Relaxed structures: amorphous B64Si19Al17 oxynitride with 5% N

A learned potential made each cell by melting and quenching, and DFT then relaxed it at 0 K.

A cell of the glass, with its volume free (Al7B24N3O56Si7), relaxed in r2SCAN+rVV10:
97
Lattice="10.8904 0 0 0 10.8904 0 0 0 10.8904" pbc="T T T"
O 0.087 5.222 0.277
O 5.777 1.056 0.699
O 1.974 6.559 0.748
O 5.317 3.361 0.938
B 1.136 1.777 1.149
Si 0.428 10.04 1.067
Si 6.032 10.388 1.145
Si 5.75 4.921 1.211
O 1.335 8.746 1.253
B 5.866 2.211 1.392
O 1.27 0.453 1.5
O 7.585 10.056 1.485
B 1.365 7.437 1.664
O 9.905 9.932 1.846
B 8.746 10.658 1.828
O 0.657 2.693 1.984
O 8.789 1.109 2.133
O 7.069 4.823 2.094
O 4.599 5.574 2.14
B 8.343 4.659 2.431
O 9.239 5.619 2.465
O 5.199 10.149 2.515
O 4.569 7.883 2.635
O 6.553 2.169 2.654
O 8.77 3.325 2.778
O 0.845 7.048 2.825
B 8.033 2.003 2.887
B 4.884 6.598 3.022
B 5.247 8.951 3.179
Al 10.486 2.996 3.269
Al 10.452 6.187 3.54
O 0.248 4.533 3.976
N 5.607 6.397 4.247
O 6.066 8.794 4.266
O 7.94 1.659 4.352
Al 6.284 2.346 4.53
N 10.321 1.787 4.666
O 6.347 4.051 4.66
B 6.362 7.528 4.745
O 9.609 6.849 4.874
B 5.625 5.121 4.984
B 9.094 1.203 5.136
O 2.632 5.045 5.14
B 0.74 1.581 5.181
O 1.627 2.643 5.166
Si 1.222 4.223 5.272
O 5.136 1.463 5.407
O 1.275 0.402 5.639
O 7.389 7.355 5.614
B 8.557 6.628 5.67
O 0.49 8.899 5.874
O 8.849 0.375 6.136
O 4.814 5.08 6.116
B 1.183 10.073 6.099
B 3.481 5.125 6.22
N 0.392 4.674 6.642
O 8.58 5.608 6.617
B 4.987 1.493 6.765
B 1.209 8.394 6.966
O 2.144 9.537 7.076
Si 9.718 4.657 7.232
O 4.122 0.7 7.418
O 5.821 2.363 7.471
O 9.051 3.222 7.543
O 2.915 5.187 7.485
O 1.168 7.364 7.743
Al 8.925 10.594 7.745
Al 1.17 5.658 8.004
O 10.681 10.418 8.039
O 8.099 9.129 8.12
Al 3.115 10.525 8.219
O 2.346 2.667 8.641
B 5.86 3.107 8.628
O 5.812 8.681 8.616
O 10.227 5.349 8.716
B 7.163 8.357 8.68
O 8.542 0.967 8.896
Si 8.514 2.54 8.946
Al 3.206 4.146 8.897
O 1.696 0.455 9.096
O 4.838 3.833 9.116
B 0.414 10.622 9.187
O 7.061 3.172 9.304
O 7.515 7.179 9.333
O 3.771 9.55 9.438
B 1.86 1.822 9.537
B 5.056 9.198 9.628
O 1.943 5.216 9.669
O 9.524 3.196 10.09
Si 9.752 4.798 10.215
B 7.28 6.207 10.235
O -0.001 10.206 10.39
O 8.379 5.474 10.649
O 1.55 2.211 10.79
O 6.063 5.875 10.812
B 1.356 5.649 10.878
O 5.666 9.396 10.852

A cell of the glass, with its volume free (Al6B25N3O58Si8), relaxed in r2SCAN+rVV10:
100
Lattice="11.0814 0 0 0 11.0814 0 0 0 11.0814" pbc="T T T"
O 4.417 3.749 0.178
O 8.818 4.452 0.214
O 5.004 0.374 0.431
O 3.981 6.337 0.623
B 2.642 6.567 0.6
Al 6.375 1.332 0.73
O 6.424 5.328 0.669
O 3.614 9.321 1.009
Si 4.904 5.057 1.069
O 10.81 4.346 1.264
Si 7.559 9.446 1.263
Si 1.426 4.42 1.45
O 7.617 11.07 1.364
O 1.785 6.004 1.54
O 6.101 8.902 1.637
Al 9.146 4.971 1.94
O 9.312 6.693 1.996
O 6.868 1.92 2.329
Si 4.605 9.065 2.253
O 8.505 8.881 2.549
B 7.604 0.854 2.631
O 4.633 4.708 2.606
B 8.403 7.422 2.624
O 1.956 3.651 2.721
O 2.019 0.13 2.796
O 4.033 1.898 2.903
O 4.172 7.779 3.114
O 10.814 10.443 3.122
O 7.311 6.912 3.234
O 4.519 10.348 3.257
Si 3.513 0.521 3.436
Al 3.607 3.524 3.358
O 8.783 4.235 3.406
B 0.979 10.651 3.426
O 8.258 0.379 3.677
Al 9.251 10.051 3.788
B 4.12 6.784 4.046
O 1.347 7.991 4.17
O 2.894 6.186 4.332
B 1.613 6.616 4.262
O 0.504 5.815 4.36
B 8.736 4.679 4.68
O 5.202 6.403 4.781
Si 6.802 6.587 4.755
O 1.365 10.233 4.861
O 3.182 0.658 5.07
O 3.771 3.599 5.103
B 1.669 8.859 5.122
O 7.602 5.256 5.22
O 9.223 9.182 5.251
B 0.044 5.06 5.417
O 9.857 4.599 5.489
O 7.256 7.868 5.618
B 2.143 0.114 5.683
B 8.549 8.236 5.945
B 4.487 3.849 6.13
O 2.372 8.667 6.27
O 0.893 4.881 6.482
O 1.663 0.315 6.912
O 0.949 2.552 6.918
O 9.14 7.553 6.972
O 0.293 8.182 7.102
N 5.168 4.031 7.202
O 5.61 10.589 7.227
B 1.112 3.858 7.336
B 1.603 8.406 7.398
B 1.325 1.444 7.629
O 4.963 7.699 7.646
B 6.18 0.567 7.688
B 10.165 8.057 7.739
N 6.743 1.612 8.177
B 5.878 4.542 8.244
Al 5.681 9.146 8.268
B 4.681 6.675 8.435
O 1.616 4.126 8.579
O 2.108 8.377 8.63
O 7.348 8.917 8.622
O 5.69 5.765 8.857
O 1.371 1.397 8.979
O 6.929 3.919 9.022
O 3.451 6.427 8.999
O 9.921 8.401 9.025
B 6.93 2.456 9.243
B 2.572 7.383 9.43
Si 8.368 8.163 9.574
O 4.804 9.477 9.728
B 2.483 1.109 9.758
B 1.104 3.969 9.818
O 8.193 6.593 9.792
O 10.789 4.062 9.924
O 3.385 2.125 9.976
Al 7.353 5.205 10.298
O 2.687 10.967 10.261
O 7.118 2.188 10.549
B 3.273 3.249 10.734
O 2.062 7.303 10.692
Si 4.077 10.316 10.856
N 1.936 3.823 10.984
O 8.246 8.897 11.045
B 10.148 4.244 11.075

A cell of the glass, with its volume free (Al7B26N3O59Si7), relaxed in r2SCAN+rVV10:
102
Lattice="10.7599 0 0 0 10.7599 0 0 0 10.7599" pbc="T T T"
B 7.458 1.254 0.109
Si 4.784 8.826 0.331
B 8.372 7.801 0.387
O 9.182 8.899 0.441
O 6.256 0.817 0.536
O 0.947 7.02 0.723
Al 1.833 8.549 0.669
O 8.582 0.923 0.823
O 10.51 2.336 0.852
B 9.391 4.834 0.868
O 4.324 3.173 0.966
O 5.168 7.411 1.027
O 8.074 4.642 1.12
B 9.533 1.642 1.472
O 7.71 7.437 1.496
O 4.999 9.89 1.546
B 5.942 0.103 1.699
O 10.155 5.518 1.781
B 0.564 6.265 1.753
B 7.039 4.32 1.975
Si 6.275 6.998 2.105
B 4.061 2.858 2.258
O 6.921 3.061 2.403
N 6.069 5.321 2.384
O 2.188 8.827 2.357
O 3.56 1.636 2.579
O 6.516 0.354 2.89
O 9.335 1.67 2.876
B 4.755 5.067 2.922
O 1.255 6.198 2.964
O 4.237 3.83 3.203
O 3.926 6.16 3.153
Al 7.468 1.719 3.287
O 1.133 1.533 3.628
O 6.182 7.68 3.586
B 2.535 9.142 3.572
Si 2.666 1.183 3.853
Si 2.528 6.437 3.887
O 2.877 10.341 4.081
Al 10.474 2.281 4.181
O 9.29 3.778 4.374
O 2.529 8.021 4.573
O 0.661 3.986 4.8
B 10.238 4.742 4.773
B 6.252 7.326 4.883
N 7.617 2.24 5.091
O 3.239 1.962 5.152
B 8.056 3.61 5.156
O 2.413 5.529 5.217
O 9.996 5.941 5.246
B 8.344 1.12 5.561
O 5.352 6.613 5.599
O 7.48 7.668 5.582
O 7.976 10.612 5.578
O 9.837 1.306 5.723
B 1.655 4.526 5.714
O 7.633 4.728 5.764
O 5.394 9.259 5.92
Al 8.49 6.255 6.116
O 1.168 0.447 6.317
Al 7.123 9.332 6.317
B 4.577 10.215 6.346
B 10.608 0.375 6.486
Si 4.047 1.983 6.542
Al 2.45 8.283 6.456
O 5.059 0.71 6.578
O 4.828 3.36 6.627
O 3.206 9.952 6.654
O 1.648 4.092 6.949
O 0.837 8.42 7.08
Si 4.909 6.665 7.203
O 3.376 7.094 7.229
B 2.204 0.238 7.264
O 10.039 10.234 7.35
B 5.711 4.011 7.444
N 2.849 1.6 7.747
O 8.966 6.795 7.674
B 10.662 9.069 7.745
O 5.398 5.262 7.823
O 6.837 3.383 7.966
O 7.298 9.387 8.046
O 5.724 7.667 8.148
Al 1.83 3.196 8.392
O 1.949 10.525 8.612
B 6.311 8.748 8.73
B 9.047 7.39 8.837
O 10.032 8.498 8.977
B 2.714 0.807 9.052
B 6.593 2.612 9.057
O 0.449 2.674 9.298
O 5.287 2.454 9.397
O 3.007 3.749 9.525
O 7.616 2.026 9.744
O 8.355 7.069 9.967
O 5.913 9.168 9.963
O 3.177 1.199 10.245
Si 3.947 2.682 10.25
B 10.56 3.082 10.403
B 10.238 9.078 10.37
O 9.967 4.321 10.482
O 3.299 8.727 10.548
O 0.624 9.593 10.698

A cell of the glass, with its volume free (Al6B25N3O58Si8), relaxed in r2SCAN+rVV10:
100
Lattice="11.0896 0 0 0 11.0896 0 0 0 11.0896" pbc="T T T"
Si 2.346 10.758 0.035
O 8.306 6.11 0.306
O 3.228 0.941 0.5
B 7.93 7.401 0.557
O 6.62 1.771 0.697
Si 3.907 5 0.974
O 2.332 5.405 1.033
O 3.98 3.389 1.19
O 1.929 9.873 1.328
Si 3.41 1.977 1.749
O 7.228 7.532 1.733
B 7.315 1.721 1.879
O 8.324 0.778 1.981
O 4.78 5.802 2.062
O 1.922 2.156 2.4
B 1.747 9.403 2.574
O 0.653 8.583 2.82
O 6.977 2.523 2.904
O 9.815 10.327 2.861
O 4.345 1.463 2.956
B 8.816 0.172 3.088
Si 7.657 7.899 3.193
B 1.303 1.756 3.531
O 9.238 7.822 3.527
O 7.022 9.327 3.534
Al 5.318 5.752 3.645
Si 10.381 8.996 3.55
O 2.598 9.695 3.624
Al 5.545 2.339 3.829
O 0.251 2.524 3.971
O 6.805 6.81 4.191
O 1.601 0.639 4.258
O 5.058 4.028 4.253
O 8.391 0.394 4.365
B 2.561 10.767 4.471
B 6.486 9.571 4.761
O 5.287 10.139 4.816
O 7.656 4.934 5.145
O 4.341 6.017 5.082
O 10.728 9.224 5.136
B 0.102 3.098 5.184
O 10.124 3.965 5.289
B 4.252 4.675 5.252
O 5.98 1.726 5.433
B 7.328 6.225 5.436
O 3.254 10.833 5.655
O 7.2 9.172 5.887
B 4.543 10.474 5.942
Al 8.61 0.829 5.963
Si 8.75 4.104 6.039
O 3.528 3.951 6.124
B 10.96 10.059 6.125
O 8.091 2.561 6.166
O 0.929 2.874 6.227
O 10.296 0.304 6.319
B 6.587 2.495 6.318
N 7.433 6.846 6.714
B 7.306 8.257 6.904
O 5.078 10.425 7.174
O 6.069 3.182 7.312
B 3.174 4.332 7.399
O 8.758 4.86 7.411
N 0.485 9.973 7.399
O 7.991 0.399 7.624
B 0.94 3.304 7.558
B 10.758 0.004 7.695
B 7.776 5.783 7.898
O 3.858 5.344 8.005
O 2.168 3.7 8.056
O 7.419 8.884 8.18
Al 6.455 10.523 8.182
O 10.948 3.309 8.324
B 6.282 3.848 8.525
O 6.623 5.148 8.482
B 0.486 8.925 8.458
B 8.808 0.928 8.746
N 10.187 0.565 8.833
O 1.655 8.481 8.947
O 10.365 8.491 8.859
O 8.441 6.463 9.059
O 3.853 7.695 9.263
Al 8.742 8.198 9.275
Si 3.556 6.097 9.418
B 2.912 8.682 9.441
O 6.067 0.325 9.591
O 6.058 3.102 9.641
O 8.228 1.665 9.679
O 2.003 5.907 9.824
B 11.05 0.906 10.048
Al 10.536 3.594 10.033
O 8.942 4.29 10.044
Si 6.66 1.693 10.197
B 8.586 5.539 10.195
O 3.234 9.793 10.167
O 0.995 0.024 10.285
O 4.462 5.431 10.587
O 10.824 2.009 10.727
O 8.224 8.47 10.889
O 0.342 4.719 10.987
B 1.514 5.329 10.991

A cell of the glass, with its volume free (Al7B24N3O56Si7), relaxed in r2SCAN+rVV10:
97
Lattice="10.7309 0 0 0 10.7309 0 0 0 10.7309" pbc="T T T"
O 3.901 2.033 0.027
O 7.561 9.104 0.006
Al 3.502 3.7 0.119
B 5.115 1.503 0.243
N 8.888 6.688 0.153
O 1.98 9.875 0.249
O 6.475 6.573 0.324
Si 10.53 6.644 0.438
O 0.406 8.135 0.603
Si 7.684 7.681 0.745
O 7.818 3.992 0.81
O 4.868 4.566 0.801
Si 4.911 6.17 0.784
O 2.104 4.106 1.016
B 1.129 9.177 1.089
O 5.415 0.832 1.406
B 8.542 3.17 1.494
O 9.881 2.995 1.551
O 0.058 5.673 1.698
O 9.648 0.736 2.104
B 10.465 1.874 2.101
Si 1.441 4.979 2.181
O 4.778 6.859 2.224
O 7.478 7.967 2.306
O 7.78 2.179 2.391
O 1.056 9.563 2.399
B 8.349 0.825 2.454
B 4.852 1.117 2.608
O 2.327 6.242 2.628
O 0.915 1.812 2.707
O 3.657 0.716 3.037
O 7.63 10.568 2.962
O 9.664 8.856 3.249
B 6.726 2.632 3.332
Si 3.613 6.869 3.368
Si 8.072 9.013 3.365
B 0.164 9.442 3.418
O 5.598 1.955 3.479
O 1.185 4.044 3.495
B 1.528 2.72 3.588
O 3.312 8.363 3.811
O 7.041 3.724 4.054
B 3.141 0.994 4.319
N 2.411 2.203 4.574
O 3.995 5.932 4.631
O 0.495 9.964 4.644
O 7.396 8.76 4.77
O 3.433 0.155 5.327
Al 3.695 9.187 5.25
B 7.057 3.914 5.424
B 6.488 9.182 5.706
O 5.252 8.662 5.801
B 10.659 9.881 5.892
O 6.451 5.041 5.966
Al 4.652 5.309 6.037
O 7.615 2.983 6.201
Al 2.466 2.761 6.301
O 9.848 8.851 6.256
O 2.502 8.617 6.47
O 6.882 10.176 6.581
O 0.193 0.203 6.729
O 3.807 3.903 6.69
O 0.992 3.368 6.923
O 7.838 7.287 7.177
B 2.242 7.66 7.215
B 8.223 2.916 7.45
O 9.467 3.451 7.518
Al 6.761 5.993 7.541
Si 9.169 8.108 7.54
O 4.963 0.409 7.605
B 10.703 2.869 7.623
O 4.927 6.195 7.585
B 6.087 10.373 7.686
O 3.238 1.984 7.849
B 0.351 0.49 8.059
B 4.079 3.288 8.062
N 2.047 6.66 8.074
O 10.366 7.143 8.063
B 3.772 0.708 8.19
O 5.437 3.04 8.253
O 0.115 1.761 8.466
O 7.649 2.212 8.459
B 0.702 6.578 8.68
O 8.759 9.204 8.678
O 7.323 5.031 8.819
Al 3.63 5.969 8.819
B 6.361 2.322 8.941
O 6.434 9.858 8.894
O 0.801 10.285 8.958
O 3.149 10.584 9.031
O 3.479 4.189 9.078
B 7.613 9.396 9.397
B 1.966 10.271 9.682
O 0.605 5.979 9.892
O 6.178 1.646 10.112
O 3.953 6.707 10.337
Al 7.744 5.324 10.428

A cell of the glass, with its volume free (Al7B26N3O59Si7), relaxed in r2SCAN+rVV10:
102
Lattice="10.7504 0 0 0 10.7504 0 0 0 10.7504" pbc="T T T"
Si 9.66 1.991 0.043
O 2.012 3.804 0.028
B 2.316 5.092 0.307
O 9.369 8.557 0.374
B 1.355 2.746 0.579
O 1.617 8.132 0.56
Al 1.302 9.965 0.791
O 9.604 5.296 0.921
O 5.038 0.568 1.171
O 1.704 5.818 1.292
B 5.954 7.402 1.324
B 9.325 9.508 1.284
O 5.429 3.54 1.53
Si 6.467 4.709 1.458
B 1.45 7.109 1.535
O 2.732 10.564 1.464
O 9.41 2.098 1.635
O 10.482 10.235 1.7
B 3.791 0.575 1.845
O 1.241 2.571 1.94
O 5.895 6.169 1.918
O 5.734 8.53 2.013
O 8.151 9.738 1.983
B 9.179 4.753 2.088
O 7.843 4.422 2.246
Al 10.15 0.983 2.731
O 1.011 7.56 2.72
Al 4.415 3.02 2.834
O 2.988 4.006 2.776
O 3.76 1.416 2.906
B 1.911 3.231 3.006
O 10.096 4.646 3.102
B 5.6 9.054 3.249
B 7.748 10.243 3.161
O 6.552 9.935 3.737
O 8.657 0.368 3.834
O 0.47 0.826 4.024
O 4.489 8.751 3.978
O 1.53 2.943 4.286
O 5.407 3.405 4.262
B 9.985 5.322 4.279
Si 1.197 7.225 4.304
O 2.808 7.168 4.594
B 1.279 1.649 4.721
O 8.732 5.41 4.823
O 0.37 5.926 4.768
B 3.837 7.993 4.874
O 0.562 8.555 4.983
B 8.859 0.225 5.264
B 5.172 4.015 5.326
B 8.036 6.347 5.541
O 6.685 6.397 5.514
O 8.576 9.752 5.74
O 1.869 1.277 5.874
O 9.245 1.269 6.014
O 4.378 8.008 6.234
O 3.005 9.93 6.198
O 8.77 7.231 6.293
B 0.911 8.784 6.288
N 4.866 4.645 6.464
B 1.907 0.116 6.637
Al 5.434 6.448 6.719
B 4.103 9.412 6.769
O 0.764 10.018 6.813
O 1.435 7.655 6.909
Si 8.367 8.661 6.922
O 4.51 2.331 7.259
O 6.771 8.672 7.282
B 9.231 1.217 7.414
B 4.419 3.653 7.473
O 2.939 6.105 7.834
N 4.845 10.083 7.751
B 2.258 7.302 7.912
O 7.984 1.211 7.985
O 2.211 0.698 8.106
O 10.381 1.21 8.121
B 6.131 9.598 8.107
Al 3.999 0.978 8.244
O 9.254 8.903 8.218
O 5.846 6.366 8.407
O 3.953 4.142 8.678
B 3.373 5.335 8.901
O 2.47 8.086 9.037
Si 0.856 0.756 9.096
O 6.825 9.997 9.224
O 8.401 6.438 9.393
Si 7.512 0.687 9.468
O 0.375 7.099 9.55
Al 9.574 7.881 9.562
Si 6.742 6.42 9.687
O 4.061 1.309 9.926
O 9.071 3.223 9.913
B 1.466 7.804 9.902
O 0.826 10.081 9.863
O 6.404 1.578 10.211
O 3.145 5.763 10.194
Al 8.758 4.85 10.264
O 8.866 0.617 10.355
N 0.623 1.823 10.468
O 6.91 4.977 10.57
B 5.152 1.154 10.692
O 6.264 7.529 10.737
